Relaxed structures from a DFT study of CH2CCHC adsorbed on Rh(111)

They can include metastable forms and reference structures, such as a clean host or a free molecule. Learned potentials proposed many of the starting structures, and made any amorphous part.

A slab (C4H3Rh64), relaxed in rev-vdW-DF2 with the first 32 atoms held:
71
Lattice="10.7803 0 0 -5.3901 9.336 0 0 0 22.5" pbc="T T F"
Rh 0 1.556 6
Rh 2.695 1.556 6
Rh 5.39 1.556 6
Rh 8.085 1.556 6
Rh -1.347 3.89 6
Rh 1.347 3.89 6
Rh 4.043 3.89 6
Rh 6.738 3.89 6
Rh -2.695 6.224 6
Rh 0 6.224 6
Rh 2.695 6.224 6
Rh 5.39 6.224 6
Rh -4.043 8.558 6
Rh -1.348 8.558 6
Rh 1.348 8.558 6
Rh 4.043 8.558 6
Rh 1.347 0.778 8.2
Rh 4.043 0.778 8.2
Rh 6.738 0.778 8.2
Rh 9.433 0.778 8.2
Rh 0 3.112 8.2
Rh 2.695 3.112 8.2
Rh 5.39 3.112 8.2
Rh 8.085 3.112 8.2
Rh -1.347 5.446 8.2
Rh 1.347 5.446 8.2
Rh 4.043 5.446 8.2
Rh 6.738 5.446 8.2
Rh -2.695 7.78 8.2
Rh 0 7.78 8.2
Rh 2.695 7.78 8.2
Rh 5.39 7.78 8.2
Rh 8.074 4.667 10.348
Rh 0 0.006 10.374
Rh 2.692 0.014 10.373
Rh 5.388 0.005 10.364
Rh 8.088 0.019 10.382
Rh 1.352 2.338 10.373
Rh 4.032 2.329 10.378
Rh 6.739 2.34 10.376
Rh 9.427 2.341 10.352
Rh -0.001 4.653 10.376
Rh 2.686 4.66 10.371
Rh 5.381 4.662 10.361
Rh -1.353 7.007 10.372
Rh 1.341 7.006 10.367
Rh 4.027 7.006 10.362
Rh 6.731 7.009 10.361
Rh 5.407 1.559 12.542
Rh 4.042 3.903 12.52
Rh 6.687 3.926 12.526
Rh -2.713 6.238 12.54
Rh -0.01 6.247 12.54
Rh 2.672 6.215 12.532
Rh 5.376 6.23 12.527
Rh -4.034 8.527 12.523
Rh 4.037 8.518 12.526
Rh -1.345 8.565 12.533
Rh 1.35 8.572 12.536
Rh 0.041 1.482 12.568
Rh -1.377 3.996 12.572
Rh 2.744 1.552 12.659
Rh 8.053 1.559 12.668
Rh 1.326 3.913 12.657
C -1.342 2.456 13.755
C 1.051 2.648 14.221
C -0.243 2.156 14.627
C 2.295 2.057 14.676
H 3.077 2.747 15.015
H 2.218 1.153 15.3
H -0.34 1.463 15.473

A slab (C4H3Rh64), relaxed in rev-vdW-DF2 with the first 32 atoms held:
71
Lattice="10.7803 0 0 -5.3901 9.336 0 0 0 22.5" pbc="T T F"
Rh 0 1.556 6
Rh 2.695 1.556 6
Rh 5.39 1.556 6
Rh 8.085 1.556 6
Rh -1.347 3.89 6
Rh 1.347 3.89 6
Rh 4.043 3.89 6
Rh 6.738 3.89 6
Rh -2.695 6.224 6
Rh 0 6.224 6
Rh 2.695 6.224 6
Rh 5.39 6.224 6
Rh -4.043 8.558 6
Rh -1.348 8.558 6
Rh 1.348 8.558 6
Rh 4.043 8.558 6
Rh 1.347 0.778 8.2
Rh 4.043 0.778 8.2
Rh 6.738 0.778 8.2
Rh 9.433 0.778 8.2
Rh 0 3.112 8.2
Rh 2.695 3.112 8.2
Rh 5.39 3.112 8.2
Rh 8.085 3.112 8.2
Rh -1.347 5.446 8.2
Rh 1.347 5.446 8.2
Rh 4.043 5.446 8.2
Rh 6.738 5.446 8.2
Rh -2.695 7.78 8.2
Rh 0 7.78 8.2
Rh 2.695 7.78 8.2
Rh 5.39 7.78 8.2
Rh 6.727 2.329 10.349
Rh 2.691 0.006 10.367
Rh 5.381 0.002 10.369
Rh 1.349 2.348 10.364
Rh 4.04 2.347 10.377
Rh 9.425 2.339 10.362
Rh 0 4.677 10.365
Rh 2.704 4.677 10.381
Rh 5.386 4.663 10.358
Rh 8.077 4.675 10.368
Rh -1.36 7.002 10.377
Rh 1.345 6.999 10.382
Rh 4.024 6.998 10.379
Rh 6.731 7.003 10.377
Rh 2.684 9.334 10.359
Rh 5.383 9.331 10.362
Rh 0.001 1.56 12.525
Rh 2.705 1.586 12.531
Rh 5.386 1.58 12.528
Rh 8.075 1.569 12.529
Rh -1.304 3.871 12.533
Rh 1.331 3.89 12.527
Rh -0.037 6.231 12.537
Rh -4.043 8.618 12.532
Rh -1.37 8.56 12.533
Rh 1.325 8.578 12.533
Rh 4.015 8.612 12.525
Rh 6.791 3.849 12.591
Rh 2.644 6.257 12.648
Rh 5.342 6.324 12.578
Rh 4.056 3.901 12.652
Rh -2.683 6.224 12.699
C 6.691 5.354 13.813
C 4.276 5.17 14.224
C 5.567 5.681 14.637
C 3.029 5.748 14.682
H 2.238 5.053 14.985
H 3.092 6.642 15.322
H 5.642 6.385 15.477

A slab (C4H3Rh64), relaxed in rev-vdW-DF2 with the first 32 atoms held:
71
Lattice="10.7803 0 0 -5.3901 9.336 0 0 0 22.5" pbc="T T F"
Rh 0 1.556 6
Rh 2.695 1.556 6
Rh 5.39 1.556 6
Rh 8.085 1.556 6
Rh -1.347 3.89 6
Rh 1.347 3.89 6
Rh 4.043 3.89 6
Rh 6.738 3.89 6
Rh -2.695 6.224 6
Rh 0 6.224 6
Rh 2.695 6.224 6
Rh 5.39 6.224 6
Rh -4.043 8.558 6
Rh -1.348 8.558 6
Rh 1.348 8.558 6
Rh 4.043 8.558 6
Rh 1.347 0.778 8.2
Rh 4.043 0.778 8.2
Rh 6.738 0.778 8.2
Rh 9.433 0.778 8.2
Rh 0 3.112 8.2
Rh 2.695 3.112 8.2
Rh 5.39 3.112 8.2
Rh 8.085 3.112 8.2
Rh -1.347 5.446 8.2
Rh 1.347 5.446 8.2
Rh 4.043 5.446 8.2
Rh 6.738 5.446 8.2
Rh -2.695 7.78 8.2
Rh 0 7.78 8.2
Rh 2.695 7.78 8.2
Rh 5.39 7.78 8.2
Rh 0.003 0.005 10.35
Rh 2.693 0 10.366
Rh 8.086 0.002 10.356
Rh 1.339 2.34 10.362
Rh 4.049 2.34 10.363
Rh 6.735 2.332 10.379
Rh 9.422 2.325 10.379
Rh -0.008 4.673 10.365
Rh 2.697 4.677 10.365
Rh 5.384 4.685 10.383
Rh 8.075 4.669 10.364
Rh -1.359 7.004 10.37
Rh 1.351 7.009 10.369
Rh 4.033 7 10.358
Rh 6.717 7.001 10.373
Rh 0.014 9.326 10.392
Rh 0.019 1.571 12.523
Rh 2.682 1.564 12.528
Rh 5.339 1.581 12.533
Rh -1.358 3.889 12.534
Rh 1.339 3.902 12.528
Rh 4.029 3.885 12.52
Rh 6.732 3.894 12.543
Rh -2.71 6.223 12.536
Rh -0.041 6.212 12.529
Rh -4.032 8.568 12.529
Rh -1.375 8.563 12.54
Rh 2.653 6.212 12.618
Rh 1.274 8.539 12.619
Rh 4.11 8.533 12.581
Rh 8.067 1.609 12.657
Rh 5.404 6.207 12.705
C 8.088 0.041 13.784
C 3.439 7.242 14.148
C 2.487 8.259 14.627
C 4.623 6.568 14.658
H 4.473 5.572 15.101
H 5.315 7.191 15.245
H 1.922 8.215 15.566
